Relaxed structures: Fm-3m BaTe(100) on Fm-3m RbBr(100)

1 cell of BaTe(100) on 1 of RbBr(100), with [01-1] along [011]; the film is strained by −2.3% and −2.3% in the plane and +0.7% along its normal. The learned potential PET-MAD placed the film on the substrate, for up to three pairs of terminations. DFT then relaxed up to 6 Å on each side of the interface, with the rest of the substrate held and the rest of the film rigid, and the same atoms of each slab alone.

The interface (6 Ba, 6 Br, 6 Rb and 6 Te atoms), relaxed in r2SCAN+rVV10:
24
Lattice="4.8483 0 0 0 4.8483 0 0 0 51.84" pbc="T T F"
Rb 2.424 2.425 6.792
Br 4.847 4.847 6.792
Rb 0.011 0.009 10.207
Br 2.419 2.424 10.214
Br 0 0 13.646
Rb 2.424 2.424 13.646
Rb 0 0 17.074
Br 2.424 2.424 17.074
Br 0.025 0.055 20.476
Rb 2.449 2.479 20.526
Rb 0.028 0.091 23.907
Br 2.452 2.516 23.987
Ba 2.454 2.518 27.437
Te 0.03 0.094 27.452
Te 2.453 2.523 30.944
Ba 0.029 0.099 30.966
Te 0.03 0.104 34.482
Ba 2.454 2.528 34.482
Ba 0.03 0.104 38.018
Te 2.454 2.528 38.018
Te 0.035 0.111 41.534
Ba 2.459 2.534 41.556
Ba 0.037 0.109 44.977
Te 2.46 2.534 45.059

The strained slab of Fm-3m BaTe(100) alone (6 Ba and 6 Te atoms), relaxed in r2SCAN+rVV10:
12
Lattice="4.8483 0 0 0 4.8483 0 0 0 30.72" pbc="T T F"
Te 0.039 0.118 6.552
Ba 2.464 2.541 6.635
Ba 0.036 0.117 10.054
Te 2.46 2.543 10.076
Te 0.034 0.113 13.592
Ba 2.458 2.537 13.592
Ba 0.034 0.113 17.127
Te 2.458 2.537 17.127
Te 0.039 0.12 20.644
Ba 2.463 2.543 20.665
Ba 0.04 0.117 24.086
Te 2.464 2.543 24.168
